Relaxed structures: Fm-3m TaC(100) on P63/mmc WS2(0001)

7 cells of TaC(100) on 8 of WS2(0001), with [011] along [11-20]; the film is strained by +0.5% and −0.5% in the plane and +0.2% along its normal. The learned potential PET-MAD placed the film on the substrate, for up to three pairs of terminations. DFT then relaxed up to 6 Å on each side of the interface, with the rest of the substrate held and the rest of the film rigid, and the same atoms of each slab alone.

The interface (42 C, 64 S, 42 Ta and 32 W atoms), relaxed in r2SCAN+rVV10:
180
Lattice="3.1674 0 0 0 21.9444 0 0 0 50.4" pbc="T T F"
S 1.585 0.913 7.25
S 0.001 3.656 7.25
S 1.585 6.399 7.25
S 0.001 9.143 7.25
S 1.585 11.886 7.25
S 0.001 14.629 7.25
S 1.585 17.372 7.25
S 0.001 20.115 7.25
W 3.167 1.827 8.812
W 1.583 4.57 8.812
W 3.167 7.314 8.812
W 1.583 10.056 8.812
W 3.167 12.8 8.812
W 1.583 15.543 8.812
W 3.167 18.286 8.812
W 1.583 21.029 8.812
S 1.584 0.914 10.374
S 0 3.657 10.374
S 1.584 6.4 10.374
S 0 9.143 10.374
S 1.584 11.886 10.374
S 0 14.63 10.374
S 1.584 17.373 10.374
S 0 20.116 10.374
S 0 1.829 13.427
S 1.584 4.572 13.427
S 0 7.315 13.427
S 1.584 10.058 13.427
S 0 12.801 13.427
S 1.584 15.544 13.427
S 0 18.287 13.427
S 1.584 21.03 13.427
W 1.584 0.914 14.988
W 0 3.657 14.988
W 1.584 6.4 14.988
W 0 9.143 14.988
W 1.584 11.887 14.988
W 0 14.63 14.988
W 1.584 17.373 14.988
W 0 20.116 14.988
S 0 1.829 16.55
S 1.584 4.572 16.55
S 0 7.315 16.55
S 1.584 10.058 16.55
S 0 12.801 16.55
S 1.584 15.544 16.55
S 0 18.287 16.55
S 1.584 21.03 16.55
S 1.584 0.914 19.636
S 0 3.657 19.636
S 1.584 6.4 19.636
S 0 9.143 19.636
S 1.584 11.887 19.636
S 0 14.63 19.636
S 1.584 17.373 19.636
S 0 20.116 19.636
W 0 1.829 21.198
W 1.584 4.572 21.198
W 0 7.315 21.198
W 1.584 10.058 21.198
W 0 12.801 21.198
W 1.584 15.544 21.198
W 0 18.287 21.198
W 1.584 21.03 21.198
S 1.584 0.914 22.76
S 0 3.657 22.76
S 1.584 6.4 22.76
S 0 9.143 22.76
S 1.584 11.887 22.76
S 0 14.63 22.76
S 1.584 17.373 22.76
S 0 20.116 22.76
S 1.567 15.505 25.708
S 3.159 18.303 25.679
S 1.565 21.084 25.785
S 3.162 12.73 25.859
S 0 1.877 25.961
S 1.552 9.999 26.035
S 1.55 4.586 26.103
S 0.004 7.29 26.133
W 1.575 17.368 27.23
W 3.152 14.646 27.306
W 3.147 20.088 27.297
W 1.586 0.869 27.466
W 1.575 11.916 27.484
W 3.133 3.613 27.633
W 3.138 9.162 27.645
W 1.588 6.386 27.704
S 1.558 15.601 28.838
S 3.166 18.235 28.81
S 1.554 20.896 28.914
S 0.012 12.934 28.99
S 0.022 1.682 29.094
S 1.518 4.498 29.229
S 1.522 10.182 29.163
S 0.039 7.352 29.258
C 2.332 2.748 31.936
C 2.337 5.873 31.946
C 2.339 8.996 31.943
C 2.331 12.126 31.932
C 2.343 15.267 31.922
C 2.327 18.414 31.918
C 2.341 21.557 31.923
Ta 0.708 1.183 32.072
Ta 0.81 4.312 32.072
Ta 0.695 7.434 32.07
Ta 0.799 10.559 32.074
Ta 0.729 13.693 32.08
Ta 0.75 16.839 32.088
Ta 0.773 19.987 32.085
C 0.749 1.175 34.167
Ta 2.342 2.742 34.215
C 0.756 4.306 34.176
Ta 2.334 5.871 34.215
C 0.749 7.436 34.178
Ta 2.335 8.997 34.215
C 0.756 10.566 34.172
Ta 2.341 12.13 34.215
C 0.75 13.701 34.166
Ta 2.328 15.269 34.216
C 0.752 16.841 34.165
Ta 2.344 18.413 34.217
C 0.753 19.982 34.164
Ta 2.326 21.555 34.215
Ta 0.754 1.171 36.376
C 2.335 2.737 36.435
Ta 0.748 4.304 36.381
C 2.336 5.871 36.437
Ta 0.756 7.437 36.383
C 2.336 9.004 36.436
Ta 0.748 10.571 36.379
C 2.335 12.139 36.434
Ta 0.754 13.705 36.374
C 2.336 15.274 36.433
Ta 0.751 16.843 36.372
C 2.334 18.411 36.433
Ta 0.751 19.979 36.372
C 2.337 21.547 36.433
C 0.752 1.167 38.638
Ta 2.335 2.734 38.638
C 0.752 4.302 38.638
Ta 2.335 5.869 38.638
C 0.752 7.436 38.638
Ta 2.335 9.004 38.638
C 0.752 10.572 38.638
Ta 2.335 12.139 38.638
C 0.752 13.706 38.638
Ta 2.335 15.274 38.638
C 0.752 16.841 38.638
Ta 2.335 18.409 38.638
C 0.752 19.976 38.638
Ta 2.335 21.544 38.638
Ta 0.752 1.167 40.809
Ta 0.752 4.302 40.809
Ta 0.752 7.436 40.809
Ta 0.752 10.571 40.809
Ta 0.752 13.706 40.809
Ta 0.752 16.841 40.809
Ta 0.752 19.976 40.809
C 2.336 2.735 40.887
C 2.336 5.869 40.887
C 2.336 9.004 40.887
C 2.336 12.139 40.887
C 2.336 15.274 40.887
C 2.336 18.409 40.887
C 2.336 21.544 40.887
Ta 2.339 2.738 42.945
Ta 2.339 5.873 42.945
Ta 2.339 9.008 42.945
Ta 2.339 12.143 42.945
Ta 2.339 15.278 42.945
Ta 2.339 18.413 42.945
Ta 2.339 21.548 42.945
C 0.755 1.17 43.168
C 0.755 4.304 43.168
C 0.755 7.439 43.168
C 0.755 10.574 43.168
C 0.755 13.709 43.168
C 0.755 16.844 43.168
C 0.755 19.979 43.168

The strained slab of Fm-3m TaC(100) alone (42 C and 42 Ta atoms), relaxed in r2SCAN+rVV10:
84
Lattice="3.1674 0 0 0 21.9444 0 0 0 25.6" pbc="T T F"
C 2.328 2.733 7.167
C 2.328 5.868 7.167
C 2.328 9.003 7.167
C 2.328 12.138 7.167
C 2.328 15.273 7.167
C 2.328 18.407 7.167
C 2.328 21.543 7.167
Ta 0.745 1.165 7.372
Ta 0.744 4.3 7.372
Ta 0.744 7.435 7.372
Ta 0.744 10.57 7.372
Ta 0.744 13.705 7.372
Ta 0.745 16.84 7.372
Ta 0.744 19.975 7.372
C 0.744 1.166 9.441
C 0.744 4.3 9.441
C 0.744 7.435 9.441
C 0.744 10.57 9.441
C 0.744 13.705 9.441
C 0.745 16.84 9.441
C 0.745 19.975 9.441
Ta 2.328 2.733 9.501
Ta 2.328 5.868 9.501
Ta 2.328 9.003 9.501
Ta 2.328 12.137 9.501
Ta 2.328 15.272 9.501
Ta 2.328 18.408 9.501
Ta 2.328 21.543 9.501
Ta 0.746 1.169 11.649
Ta 0.746 4.305 11.65
Ta 0.747 7.441 11.65
Ta 0.747 10.576 11.649
Ta 0.746 13.71 11.65
Ta 0.745 19.98 11.649
C 2.33 2.737 11.709
C 2.33 5.873 11.709
C 2.331 9.008 11.709
C 2.33 12.143 11.709
C 2.329 15.278 11.709
Ta 0.745 16.845 11.65
C 2.329 18.413 11.709
C 2.329 21.547 11.709
C 0.745 1.166 13.911
Ta 2.328 2.733 13.911
C 0.745 4.301 13.911
Ta 2.328 5.868 13.911
C 0.745 7.435 13.911
Ta 2.328 9.003 13.911
C 0.745 10.57 13.911
Ta 2.328 12.138 13.911
C 0.745 13.705 13.911
Ta 2.328 15.273 13.911
C 0.745 16.84 13.911
Ta 2.328 18.408 13.911
C 0.745 19.975 13.911
Ta 2.328 21.543 13.911
Ta 0.745 1.166 16.082
Ta 0.745 4.301 16.082
Ta 0.745 7.435 16.082
Ta 0.745 10.57 16.082
Ta 0.745 13.705 16.082
Ta 0.745 16.84 16.082
Ta 0.745 19.975 16.082
C 2.329 2.734 16.16
C 2.329 5.869 16.16
C 2.329 9.003 16.16
C 2.329 12.138 16.16
C 2.329 15.273 16.16
C 2.329 18.408 16.16
C 2.329 21.543 16.16
Ta 2.332 2.737 18.219
Ta 2.332 5.872 18.219
Ta 2.332 9.007 18.219
Ta 2.332 12.142 18.219
Ta 2.332 15.277 18.219
Ta 2.332 18.412 18.219
Ta 2.332 21.547 18.219
C 0.748 1.169 18.441
C 0.748 4.303 18.441
C 0.748 7.439 18.441
C 0.748 10.573 18.441
C 0.748 13.708 18.441
C 0.748 16.843 18.441
C 0.748 19.978 18.441
